Relaxed structures from a DFT study of these cases:
- interstitial O in TiSi2 (Cmcm)
- a neutral Si vacancy in TiSi2 (Cmcm); the lowest of the inequivalent Si sites
- O trapped at a vacancy of Si in TiSi2 (Cmcm); the lowest of the inequivalent Si sites
- a neutral Ti vacancy in TiSi2 (Cmcm)
- O trapped at a vacancy of Ti in TiSi2 (Cmcm)
- O migration by the interstitial mechanism in TiSi2 (Cmcm)

They can include metastable forms, forms that only their symmetry keeps from distorting, and reference structures, such as a clean host or a free molecule. Many lattices were held, and may come from another functional. Learned potentials proposed many of the starting structures, and made any amorphous part.

A supercell (1 O, 80 Si and 40 Ti atoms), relaxed in r2SCAN:
121
Lattice="-8.8213 6.7651 -7.1319 -8.8213 6.7651 7.1319 8.8213 6.7651 -7.1319" pbc="T T T"
Si -1.766 12.737 -11.586
Si -5.289 10.142 -9.81
Si -1.762 10.143 -9.806
Si 1.76 10.165 -9.782
Ti -3.527 12.133 -9.804
Ti 0 12.137 -9.802
Si -5.282 14.309 -9.839
Si -1.764 14.315 -9.805
Ti -7.083 14.874 -8.19
Si -5.244 16.977 -8.121
Ti -5.293 8.158 -8.03
Ti -1.775 8.16 -8.015
Ti 1.762 8.166 -8.011
Ti 5.298 8.159 -8.016
Si -7.053 10.145 -8.028
Si -3.533 10.145 -8.025
Si -0.008 10.153 -8.014
Si 3.53 10.153 -8.008
Si -1.767 12.738 -8.026
Si -5.303 12.78 -8.005
Ti -3.539 14.932 -8.035
Si -0.01 7.55 -6.24
Si 7.061 7.549 -6.24
Si -7.053 7.579 -6.24
Si -3.535 7.553 -6.24
Si 3.53 7.552 -6.24
Si -8.817 10.131 -6.24
Si -5.289 10.14 -6.241
Si -1.772 10.149 -6.24
Si 1.758 10.153 -6.24
Ti -7.055 12.114 -6.24
Ti -3.51 12.11 -6.24
Ti -0.004 12.139 -6.24
Si -8.856 14.184 -6.241
Si -5.284 14.336 -6.24
Si -1.777 14.309 -6.24
O -6.635 15.471 -6.239
Si -7.002 17.128 -6.242
Ti -8.819 18.888 -6.24
Si -0.009 5.956 -4.47
Si 3.534 5.962 -4.466
Ti -8.818 8.156 -4.455
Ti -5.293 8.158 -4.451
Ti -1.775 8.16 -4.466
Ti 1.762 8.166 -4.47
Ti 5.298 8.159 -4.465
Si -10.577 10.141 -4.465
Si -7.053 10.145 -4.452
Si -3.533 10.145 -4.456
Si -0.008 10.153 -4.467
Si 3.53 10.154 -4.473
Si -1.767 12.738 -4.455
Si -5.303 12.78 -4.475
Ti -10.582 14.924 -4.465
Si -7.049 6.002 -4.447
Si -3.528 5.979 -4.447
Si -8.825 12.698 -4.432
Ti -3.539 14.931 -4.446
Si -8.815 16.914 -4.445
Si -5.245 16.977 -4.36
Ti -7.083 14.872 -4.29
Si 0 3.372 -2.681
Ti -1.765 5.359 -2.679
Ti 1.766 5.36 -2.687
Si -0.036 7.531 -2.704
Si -7.058 7.567 -2.662
Si -3.524 7.558 -2.668
Si -8.821 10.137 -2.668
Si -5.289 10.142 -2.671
Si -1.762 10.143 -2.676
Si -12.332 10.15 -2.702
Si 1.76 10.165 -2.699
Ti -10.586 12.125 -2.67
Ti -7.055 12.125 -2.661
Ti -3.527 12.133 -2.676
Ti 0.001 12.137 -2.678
Ti -14.105 12.157 -2.706
Si -12.345 14.323 -2.681
Si -1.764 14.315 -2.675
Si -3.511 3.385 -2.648
Ti -5.283 5.392 -2.643
Si -8.858 14.296 -2.645
Si -5.282 14.309 -2.642
Ti 0.004 1.391 -0.894
Si -1.756 3.376 -0.884
Si -0.003 5.933 -0.916
Si -7.063 5.982 -0.885
Si -3.521 5.981 -0.885
Ti -8.829 8.16 -0.888
Ti -5.292 8.163 -0.888
Ti -1.76 8.159 -0.885
Si -10.592 10.15 -0.89
Si -7.058 10.15 -0.889
Si -3.525 10.15 -0.89
Si 0.006 10.148 -0.905
Si -12.35 12.745 -0.902
Si -8.831 12.721 -0.879
Si -5.287 12.727 -0.883
Si -1.766 12.736 -0.894
Si -15.87 12.768 -0.901
Si -3.528 3.378 0.892
Ti -5.292 5.377 0.891
Ti -1.769 5.351 0.892
Si -7.062 7.563 0.891
Si -3.524 7.561 0.891
Si -12.363 10.128 0.891
Si -8.827 10.143 0.892
Si -5.292 10.144 0.892
Si -1.769 10.142 0.892
Ti -14.099 12.133 0.892
Ti -10.591 12.131 0.892
Ti -7.058 12.133 0.892
Ti -3.529 12.133 0.892
Si -7.062 5.982 2.668
Si -3.521 5.981 2.668
Ti -8.829 8.16 2.67
Ti -5.292 8.163 2.671
Si -10.592 10.15 2.672
Si -7.058 10.15 2.672
Si -3.525 10.15 2.673
Si -7.058 7.567 4.445

A supercell (1 O, 80 Si and 40 Ti atoms), relaxed in r2SCAN:
121
Lattice="-8.8213 6.7651 -7.1319 -8.8213 6.7651 7.1319 8.8213 6.7651 -7.1319" pbc="T T T"
Si -1.752 12.747 -11.607
Si -5.291 10.142 -9.807
Si -1.765 10.141 -9.802
Si 1.765 10.15 -9.812
Ti -3.495 12.124 -9.844
Ti 0.002 12.14 -9.807
Si -5.291 14.298 -9.789
Si -1.736 14.312 -9.83
Si -5.179 12.617 -8.092
Ti -3.472 14.94 -8.09
Ti -5.291 8.156 -8.025
Ti -1.768 8.156 -8.02
Ti 1.762 8.162 -8.035
Ti 5.293 8.162 -8.027
Si -7.051 10.149 -8.014
Si -3.518 10.133 -8.035
Si 3.524 10.148 -8.028
Si 0.002 10.152 -8.024
Si -1.75 12.744 -8.036
Ti -7.136 14.95 -8.046
Si -5.296 16.893 -8.003
Si -3.529 7.544 -6.24
Si 0.006 7.549 -6.24
Si -7.054 7.558 -6.24
Si 3.526 7.561 -6.24
Si 7.058 7.574 -6.24
Si -5.282 10.12 -6.24
Si -1.754 10.132 -6.24
Si 1.764 10.139 -6.239
Si -8.821 10.162 -6.24
Ti -6.983 12.113 -6.239
Ti -3.485 12.091 -6.24
Ti 0.001 12.127 -6.239
O -6.525 14.157 -6.238
Si -4.885 14.273 -6.24
Si -1.749 14.31 -6.24
Si -9 14.381 -6.239
Si -7.085 16.979 -6.239
Ti -8.825 18.912 -6.24
Si -7.056 5.979 -4.459
Si -3.525 5.967 -4.456
Si 3.524 5.984 -4.464
Ti -8.813 8.166 -4.465
Ti -5.29 8.156 -4.455
Ti -1.767 8.156 -4.46
Ti 5.293 8.162 -4.453
Si -7.051 10.149 -4.466
Si 3.524 10.148 -4.452
Si -10.588 10.153 -4.458
Si 0.002 10.151 -4.455
Si -8.835 12.767 -4.483
Si -5.296 16.893 -4.476
Si 0.006 5.979 -4.449
Ti 1.762 8.162 -4.444
Si -3.518 10.133 -4.444
Si -5.178 12.617 -4.388
Si -1.75 12.744 -4.443
Ti -10.637 14.932 -4.439
Ti -3.472 14.94 -4.39
Ti -7.136 14.951 -4.432
Si -8.837 16.923 -4.448
Si -3.53 3.392 -2.666
Si 0.004 3.39 -2.662
Ti -5.297 5.369 -2.678
Ti -1.764 5.378 -2.664
Ti 1.773 5.375 -2.658
Si -3.544 7.549 -2.681
Si -7.057 7.555 -2.676
Si -0.026 7.559 -2.678
Si -5.291 10.142 -2.672
Si -1.765 10.14 -2.677
Si 1.765 10.149 -2.667
Si -12.352 10.157 -2.682
Si -8.817 10.155 -2.686
Ti -14.118 12.134 -2.67
Ti -10.586 12.144 -2.684
Ti -7.048 12.14 -2.69
Ti 0.002 12.14 -2.672
Si -12.365 14.314 -2.667
Si -8.847 14.324 -2.67
Si -5.291 14.298 -2.69
Ti -3.495 12.124 -2.635
Si -1.736 14.312 -2.649
Ti 0.008 1.401 -0.883
Si -1.766 3.388 -0.89
Si -7.061 5.98 -0.891
Si -3.546 5.978 -0.894
Si -0.014 6.002 -0.864
Ti -8.82 8.173 -0.896
Ti -5.306 8.165 -0.892
Ti -1.816 8.167 -0.908
Si -10.575 10.172 -0.896
Si -7.06 10.163 -0.9
Si -3.54 10.152 -0.883
Si -0.015 10.157 -0.9
Si -15.877 12.744 -0.889
Si -12.347 12.732 -0.891
Si -8.815 12.744 -0.898
Si -5.297 12.749 -0.883
Si -1.752 12.747 -0.873
Si -3.536 3.376 0.892
Ti -5.302 5.362 0.892
Ti -1.793 5.367 0.892
Si -3.561 7.547 0.892
Si -7.064 7.555 0.892
Si -8.819 10.15 0.892
Si -5.303 10.149 0.892
Si -1.78 10.148 0.892
Si -12.341 10.156 0.892
Ti -14.106 12.143 0.892
Ti -10.577 12.142 0.892
Ti -7.06 12.138 0.892
Ti -3.535 12.141 0.892
Si -7.061 5.98 2.676
Si -3.546 5.978 2.678
Ti -8.82 8.173 2.68
Ti -5.306 8.165 2.676
Si -10.575 10.172 2.681
Si -7.061 10.163 2.684
Si -3.54 10.152 2.667
Si -7.057 7.555 4.46

A supercell (1 O, 79 Si and 40 Ti atoms), relaxed in r2SCAN:
120
Lattice="-8.8213 6.7651 -7.1319 -8.8213 6.7651 7.1319 8.8213 6.7651 -7.1319" pbc="T T T"
Si -1.685 12.744 -11.591
Si 1.765 10.046 -9.801
Si -5.287 10.147 -9.801
Si -1.748 10.139 -9.812
Ti -3.496 12.133 -9.814
Ti 0.099 12.093 -9.778
Si -5.285 14.319 -9.807
Si -1.739 14.324 -9.81
Ti 1.765 8.139 -8.008
Ti -5.304 8.164 -8.019
Ti -1.762 8.155 -8.022
Ti 5.291 8.155 -8.022
Si 0.001 10.138 -8.014
Si 3.528 10.138 -8.014
Si -7.057 10.154 -8.018
Si -3.525 10.152 -8.026
Si -5.285 12.74 -8.031
Si -1.744 12.747 -8.03
Ti -7.057 14.921 -8.028
Ti -3.517 14.922 -8.032
Si -5.29 16.916 -8.023
Ti -3.519 12.148 -6.25
Ti -7.057 12.154 -6.252
Si -8.828 14.322 -6.25
Si -5.286 14.322 -6.25
Ti -8.832 18.891 -6.287
Si -7.057 7.399 -6.15
Si -3.531 7.55 -6.249
Si -0.006 7.548 -6.233
Si 3.535 7.548 -6.233
Si 7.06 7.55 -6.249
Si -1.766 10.142 -6.236
Si 1.765 10.146 -6.229
Si -8.822 10.153 -6.248
Si -5.292 10.153 -6.248
Ti -0.008 12.134 -6.219
Si -1.755 14.32 -6.245
Si -7.057 16.933 -6.223
Si -3.607 5.979 -4.459
Si -0.011 5.974 -4.454
Si 3.54 5.974 -4.454
Ti -8.85 8.24 -4.477
Ti -5.263 8.24 -4.477
Ti -1.775 8.159 -4.455
Ti 1.765 8.158 -4.454
Ti 5.304 8.159 -4.455
Si -0.002 10.146 -4.453
Si 3.531 10.146 -4.453
Si -10.589 10.167 -4.465
Si -7.057 10.171 -4.468
Si -3.524 10.167 -4.465
Si -8.825 12.737 -4.465
Si -5.289 12.737 -4.465
Si -1.765 12.75 -4.454
Ti -10.583 14.927 -4.459
Ti -7.057 14.882 -4.475
Ti -3.531 14.927 -4.459
Si -8.79 16.923 -4.466
Si -5.323 16.924 -4.466
O -7.057 6.051 -3.62
Si -7.057 7.541 -2.763
Si -3.544 3.374 -2.68
Si -0.005 3.382 -2.669
Ti -1.796 5.368 -2.682
Ti 1.765 5.371 -2.679
Si -3.553 7.559 -2.678
Si -0.007 7.554 -2.675
Si -12.345 10.144 -2.675
Si -1.769 10.144 -2.675
Si 1.764 10.145 -2.67
Si -8.819 10.162 -2.687
Si -5.294 10.162 -2.687
Ti -14.114 12.134 -2.671
Ti -10.586 12.144 -2.672
Ti -3.528 12.144 -2.672
Ti 0.001 12.134 -2.671
Ti -7.057 12.154 -2.669
Si -12.35 14.322 -2.667
Si -8.821 14.314 -2.674
Si -5.293 14.314 -2.674
Si -1.763 14.322 -2.667
Ti -5.391 5.328 -2.646
Ti 0.012 1.399 -0.887
Si -1.767 3.387 -0.894
Si -3.549 5.981 -0.898
Si -0.008 5.975 -0.899
Ti -8.806 8.157 -0.908
Ti -5.307 8.157 -0.908
Ti -1.775 8.157 -0.9
Si -10.58 10.154 -0.893
Si -7.057 10.154 -0.907
Si -3.534 10.154 -0.893
Si -0.002 10.151 -0.891
Si -12.349 12.731 -0.895
Si -8.825 12.737 -0.886
Si -5.289 12.737 -0.886
Si -1.765 12.731 -0.895
Si -15.878 12.767 -0.887
Si -7.057 6.036 -0.805
Ti -14.102 12.126 0.844
Si -3.527 3.377 0.896
Ti -5.284 5.369 0.913
Ti -1.773 5.383 0.882
Si -7.057 7.593 0.922
Si -3.538 7.555 0.887
Si -12.353 10.145 0.886
Si -8.819 10.141 0.888
Si -5.294 10.141 0.888
Si -1.761 10.145 0.886
Ti -10.595 12.13 0.9
Ti -7.057 12.13 0.897
Ti -3.518 12.13 0.9
Si -7.057 5.986 2.683
Si -3.527 5.985 2.678
Ti -8.824 8.164 2.684
Ti -5.29 8.164 2.684
Si -10.592 10.15 2.675
Si -3.521 10.15 2.675
Si -7.057 10.154 2.68
Si -7.057 7.562 4.456

A supercell (1 O, 79 Si and 40 Ti atoms), relaxed in r2SCAN:
120
Lattice="-8.8213 6.7651 -7.1319 -8.8213 6.7651 7.1319 8.8213 6.7651 -7.1319" pbc="T T T"
Si -1.867 12.795 -11.59
O -0.159 12.867 -11.59
Si -5.291 10.139 -9.805
Si -1.752 10.157 -9.816
Si 1.759 10.189 -9.826
Ti -3.52 12.133 -9.802
Si -5.294 14.316 -9.804
Ti 0 12.126 -9.698
Si -1.815 14.388 -9.743
Ti -5.297 8.159 -8.024
Ti -1.765 8.153 -8.02
Ti 1.764 8.156 -8.021
Ti 5.276 8.167 -8.042
Si -7.054 10.147 -8.014
Si -3.525 10.15 -8.023
Si 0.003 10.142 -8.018
Si 3.522 10.159 -8.028
Si -5.296 12.744 -8.018
Si -1.779 12.741 -8.003
Ti -7.057 14.921 -8.026
Ti -3.546 14.932 -8.005
Si -5.299 16.924 -8.019
Si 7.007 7.623 -6.304
Ti -8.821 18.891 -6.349
Si -7.013 7.402 -6.173
Si -3.531 7.548 -6.243
Si 0.002 7.55 -6.238
Si 3.527 7.551 -6.243
Si -8.815 10.146 -6.238
Si -5.298 10.132 -6.238
Si -1.765 10.142 -6.237
Si 1.768 10.143 -6.239
Ti -7.056 12.143 -6.242
Ti -3.534 12.133 -6.233
Ti 0.004 12.132 -6.229
Si -8.82 14.317 -6.242
Si -5.301 14.321 -6.235
Si -1.761 14.322 -6.234
Si -7.062 16.954 -6.221
Si -3.596 5.976 -4.458
Si -0.001 5.973 -4.458
Si 3.536 5.978 -4.457
Ti -8.851 8.206 -4.457
Ti -5.298 8.162 -4.458
Ti -1.772 8.157 -4.458
Ti 1.768 8.155 -4.458
Ti 5.289 8.172 -4.458
Si -7.061 10.141 -4.458
Si -3.531 10.147 -4.458
Si 0.003 10.145 -4.458
Si 3.53 10.15 -4.458
Si -10.589 10.161 -4.458
Si -8.818 12.733 -4.457
Si -5.297 12.736 -4.458
Si -1.768 12.744 -4.457
Ti -10.59 14.903 -4.458
Ti -7.055 14.905 -4.458
Ti -3.531 14.931 -4.458
Si -8.804 16.841 -4.458
Si -5.324 16.972 -4.458
Si -3.537 3.391 -2.681
Si 0.002 3.376 -2.668
Ti -1.771 5.37 -2.685
Ti 1.769 5.366 -2.677
Si -7.013 7.402 -2.743
Si -3.531 7.548 -2.672
Si 0.002 7.55 -2.677
Si -8.815 10.146 -2.677
Si -5.298 10.131 -2.677
Si -1.765 10.142 -2.678
Si 1.768 10.143 -2.676
Si -12.352 10.151 -2.668
Ti -14.11 12.133 -2.683
Ti -10.585 12.138 -2.67
Ti -7.056 12.143 -2.673
Ti -3.534 12.133 -2.682
Ti 0.004 12.132 -2.686
Si -12.351 14.315 -2.669
Si -8.82 14.317 -2.673
Si -5.301 14.321 -2.68
Si -1.761 14.322 -2.681
Ti -5.282 5.375 -2.628
Ti 0.016 1.394 -0.881
Si -1.763 3.39 -0.898
Si -7.043 5.989 -0.877
Si -3.525 5.965 -0.89
Si 0.002 5.974 -0.894
Ti -8.806 8.159 -0.902
Ti -5.297 8.159 -0.892
Ti -1.766 8.152 -0.895
Si -7.054 10.147 -0.901
Si -3.526 10.149 -0.893
Si 0.003 10.141 -0.897
Si -10.584 10.155 -0.885
Si -12.346 12.731 -0.894
Si -8.82 12.739 -0.889
Si -5.296 12.744 -0.897
Si -1.779 12.741 -0.912
Si -15.864 12.755 -0.906
Ti -14.103 12.14 0.845
Si -3.531 3.386 0.884
Ti -5.289 5.368 0.9
Ti -1.763 5.373 0.887
Si -3.53 7.55 0.885
Si -7.056 7.558 0.898
Si -8.819 10.141 0.885
Si -5.291 10.139 0.89
Si -12.358 10.156 0.898
Si -1.752 10.157 0.901
Ti -10.592 12.135 0.902
Ti -7.052 12.131 0.894
Ti -3.52 12.133 0.886
Si -7.054 5.985 2.674
Si -3.523 5.978 2.674
Ti -8.818 8.162 2.674
Ti -5.292 8.158 2.674
Si -3.525 10.135 2.674
Si -10.587 10.152 2.674
Si -7.056 10.153 2.674
Si -7.056 7.558 4.45

A supercell (1 O, 80 Si and 39 Ti atoms), relaxed in r2SCAN:
120
Lattice="-8.8213 6.7651 -7.1319 -8.8213 6.7651 7.1319 8.8213 6.7651 -7.1319" pbc="T T T"
Si -1.751 12.746 -11.59
Si -5.29 10.139 -9.803
Si -1.768 10.142 -9.804
Si 1.733 10.153 -9.846
Ti -3.521 12.131 -9.805
Ti 0.018 12.128 -9.8
Si -5.286 14.311 -9.806
Si -1.757 14.318 -9.808
Ti -5.292 8.154 -8.002
Ti -1.768 8.163 -8.018
Ti 1.774 8.205 -8.038
Ti 5.292 8.171 -8.019
Si -7.054 10.152 -8.016
Si -3.534 10.151 -8.013
Si -0.018 10.165 -8.018
Si -5.288 12.739 -8.021
Si -1.756 12.75 -8.018
Ti -7.054 14.92 -8.026
Ti -3.525 14.923 -8.033
Si -5.289 16.907 -8.027
Si 3.449 10.221 -7.913
Si 0.009 7.575 -6.25
Si -7.058 16.893 -6.256
Si -7.061 7.49 -6.199
Si -3.515 7.505 -6.213
Si 3.527 7.565 -6.238
Si 7.057 7.565 -6.238
Si -8.828 10.148 -6.242
Si -5.293 10.132 -6.224
Si -1.768 10.143 -6.234
Si 1.716 10.153 -6.184
Ti -7.058 12.135 -6.241
Ti -3.531 12.14 -6.237
Ti -0.009 12.149 -6.225
Si -8.824 14.323 -6.242
Si -5.29 14.33 -6.243
Si -1.768 14.332 -6.237
Ti -8.813 18.903 -6.229
Si 0.022 6 -4.474
Si 3.537 5.977 -4.46
Ti -5.283 8.149 -4.462
Ti -1.756 8.168 -4.452
Ti 5.294 8.161 -4.457
Si -7.059 10.142 -4.451
Si -10.588 10.155 -4.472
Si -8.832 12.74 -4.466
Si -5.295 12.742 -4.46
Si -1.772 12.751 -4.452
Ti -10.593 14.924 -4.461
Ti -7.067 14.906 -4.474
Si -8.835 16.907 -4.461
Si -5.338 16.956 -4.483
Si -6.937 5.86 -4.394
Si -3.58 5.897 -4.417
Ti -8.822 8.164 -4.448
Ti 1.763 8.159 -4.444
Si -3.528 10.147 -4.448
Si 3.526 10.143 -4.438
Si -0.019 10.151 -4.44
Ti -3.55 14.974 -4.448
Si -3.405 3.383 -2.725
Si 0.015 3.384 -2.677
Ti -1.681 5.4 -2.714
Ti 1.776 5.37 -2.676
Si -7.016 7.443 -2.662
Si -3.535 7.461 -2.659
Si 0.011 7.562 -2.676
Si -12.344 10.146 -2.674
Si -8.817 10.144 -2.68
Si -5.288 10.132 -2.676
Si -1.772 10.147 -2.665
Si 1.759 10.146 -2.665
Ti -14.12 12.137 -2.664
Ti -10.58 12.137 -2.678
Ti -7.058 12.141 -2.68
Ti -3.534 12.146 -2.674
Ti -0.013 12.14 -2.662
Si -12.353 14.335 -2.669
Si -8.823 14.333 -2.68
Si -5.302 14.325 -2.682
Si -1.766 14.328 -2.671
O -4.532 4.483 -1.941
Si -3.728 5.838 -0.992
Ti 0.001 1.398 -0.885
Si -1.766 3.409 -0.905
Si -6.951 5.868 -0.903
Si -0.001 5.985 -0.891
Ti -5.285 8.146 -0.878
Ti -8.823 8.163 -0.901
Ti -1.748 8.176 -0.896
Si -10.581 10.147 -0.894
Si -7.052 10.144 -0.908
Si -3.527 10.148 -0.896
Si -0.008 10.15 -0.887
Si -12.342 12.75 -0.899
Si -1.765 12.747 -0.883
Si -15.883 12.751 -0.891
Si -8.815 12.753 -0.897
Si -5.291 12.757 -0.896
Si -3.556 3.391 0.886
Ti -1.798 5.376 0.86
Si -7.07 7.502 0.87
Si -3.521 7.488 0.858
Si -12.342 10.15 0.871
Si -8.803 10.14 0.871
Si -5.288 10.134 0.881
Si -1.77 10.14 0.889
Ti -14.104 12.123 0.871
Ti -7.046 12.141 0.882
Ti -3.527 12.141 0.891
Ti -10.569 12.151 0.875
Ti -5.341 5.385 1.016
Si -10.543 10.183 2.631
Si -7.084 6 2.709
Si -3.522 5.987 2.691
Ti -8.816 8.168 2.668
Ti -5.291 8.16 2.668
Si -3.53 10.15 2.67
Si -7.047 10.155 2.667
Si -7.057 7.577 4.47

A supercell (1 O, 80 Si and 39 Ti atoms), relaxed in r2SCAN:
120
Lattice="-8.8213 6.7651 -7.1319 -8.8213 6.7651 7.1319 8.8213 6.7651 -7.1319" pbc="T T T"
Si -1.732 12.75 -11.583
Si -5.292 10.143 -9.812
Si -1.76 10.142 -9.81
Ti -3.516 12.135 -9.81
Ti 0.041 12.132 -9.812
Si -5.292 14.315 -9.807
Si -1.757 14.329 -9.804
Si 1.718 10.105 -9.746
Si 3.529 10.223 -8.107
Si -5.292 16.9 -8.055
Ti 1.756 8.143 -8.004
Ti 5.302 8.143 -8.005
Ti -5.292 8.169 -8.014
Ti -1.775 8.164 -8.016
Si -0.017 10.141 -8.011
Si -7.055 10.158 -8.023
Si -3.53 10.158 -8.023
Si -5.292 12.739 -8.03
Si -1.745 12.752 -8.029
Ti -7.056 14.922 -8.027
Ti -3.529 14.922 -8.027
Ti 0.014 12.144 -6.255
Si -7.045 16.896 -6.255
Si -7.05 7.509 -6.201
Si -3.534 7.51 -6.201
Si -0.014 7.556 -6.237
Si 3.529 7.564 -6.234
Si 7.072 7.556 -6.237
Si 1.772 10.133 -6.239
Si -8.817 10.157 -6.236
Si -5.292 10.166 -6.238
Si -1.768 10.157 -6.236
Ti -7.058 12.156 -6.243
Ti -3.526 12.155 -6.243
Si -8.825 14.326 -6.241
Si -5.292 14.306 -6.235
Si -1.759 14.326 -6.241
Ti -8.767 18.903 -6.205
Si -0.031 5.985 -4.451
Si 3.529 5.974 -4.456
Ti -8.838 8.199 -4.451
Ti -5.292 8.229 -4.481
Ti -1.746 8.198 -4.451
Ti 1.76 8.155 -4.454
Ti 5.298 8.155 -4.454
Si 3.529 10.137 -4.471
Si -10.589 10.153 -4.468
Si 0.004 10.153 -4.468
Si -8.835 12.74 -4.459
Si -5.292 12.719 -4.451
Si -1.75 12.741 -4.459
Ti -10.596 14.923 -4.463
Si -8.828 16.913 -4.454
Si -6.896 5.97 -4.372
Si -3.688 5.971 -4.373
Si -7.066 10.177 -4.447
Si -3.518 10.177 -4.447
Ti -7.06 14.936 -4.441
Ti -3.524 14.936 -4.441
Si -5.293 16.777 -4.395
O -5.294 4.986 -4.219
Si -0.003 3.377 -2.678
Ti -1.804 5.367 -2.681
Ti 1.753 5.37 -2.678
Si -7.016 7.529 -2.67
Si -3.569 7.529 -2.67
Si -0.006 7.564 -2.672
Si -12.345 10.144 -2.685
Si 1.761 10.144 -2.685
Si -8.825 10.164 -2.672
Si -5.292 10.17 -2.666
Si -1.76 10.164 -2.672
Ti -14.114 12.13 -2.705
Ti -10.59 12.141 -2.675
Ti 0.006 12.141 -2.675
Ti -7.065 12.156 -2.664
Ti -3.52 12.156 -2.664
Si -12.352 14.337 -2.686
Si -8.832 14.323 -2.665
Si -5.292 14.293 -2.654
Si -1.752 14.323 -2.665
Si -3.482 3.341 -2.614
Si -6.935 5.895 -0.972
Si -3.65 5.895 -0.972
Ti 0.012 1.399 -0.884
Si -1.746 3.376 -0.88
Si -0.018 5.986 -0.897
Ti -8.829 8.178 -0.9
Ti -5.292 8.184 -0.875
Ti -1.756 8.178 -0.9
Si -10.591 10.159 -0.884
Si -7.065 10.164 -0.89
Si -3.52 10.164 -0.89
Si 0.006 10.159 -0.884
Si -8.846 12.737 -0.878
Si -5.292 12.729 -0.87
Si -1.738 12.737 -0.878
Si -15.884 12.76 -0.917
Si -12.344 12.76 -0.917
Ti -14.113 12.162 0.744
Si -3.536 3.368 0.892
Ti -5.292 5.356 0.889
Ti -1.777 5.379 0.876
Si -7.063 7.497 0.851
Si -3.522 7.497 0.851
Si -12.362 10.131 0.877
Si -8.83 10.149 0.896
Si -5.292 10.145 0.884
Si -1.754 10.149 0.896
Ti -10.638 12.138 0.927
Ti -7.07 12.143 0.903
Ti -3.514 12.143 0.903
Si -7.058 5.983 2.668
Si -3.526 5.982 2.668
Ti -8.81 8.158 2.669
Ti -5.292 8.155 2.654
Si -10.578 10.147 2.678
Si -7.056 10.149 2.667
Si -3.529 10.149 2.667
Si -7.054 7.572 4.446
